Relaxed crystal structures

CaCuP (P63/mmc), relaxed in r2SCAN+rVV10:
{"group": "P6_3/mmc", "cell": {"a": 3.999, "c": 7.837}, "sites": [["Ca", "2a", 0, 0, 0], ["Cu", "2d", "1/3", "2/3", 0.75], ["P", "2c", "1/3", "2/3", 0.25]]}

CaWP2 (P63/mmc), relaxed in r2SCAN+rVV10:
{"group": "P6_3/mmc", "cell": {"a": 3.51, "c": 13.471}, "sites": [["Ca", "2a", 0, 0, 0], ["W", "2d", "1/3", "2/3", 0.75], ["P", "4f", "1/3", "2/3", 0.1442]]}

CaGe2P2 (R-3m), relaxed in r2SCAN+rVV10:
{"group": "R-3m", "cell": {"a": 3.808, "c": 24.349}, "sites": [["Ca", "3a", 0, 0, 0], ["Ge", "6c", 0, 0, 0.208], ["P", "6c", 0, 0, 0.4105]]}

CaPtP2 (Cmcm), relaxed in r2SCAN+rVV10:
{"group": "Cmcm", "cell": {"a": 3.789, "b": 11.457, "c": 6.958}, "sites": [["Ca", "4c", 0, 0.3331, 0.25], ["Pt", "4c", 0, 0.6064, 0.25], ["P", "8f", 0, 0.0925, 0.0422]]}

CaBe2P2 (P-3m1), relaxed in r2SCAN+rVV10:
{"group": "P-3m1", "cell": {"a": 3.742, "c": 6.572}, "sites": [["Ca", "1a", 0, 0, 0], ["Be", "2d", "1/3", "2/3", 0.6231], ["P", "2d", "1/3", "2/3", 0.2834]]}

CaThP2 (R-3m), relaxed in r2SCAN+rVV10:
{"group": "R-3m", "cell": {"a": 4.187, "c": 20.118}, "sites": [["Ca", "3a", 0, 0, 0], ["Th", "3b", 0, 0, 0.5], ["P", "6c", 0, 0, 0.2466]]}
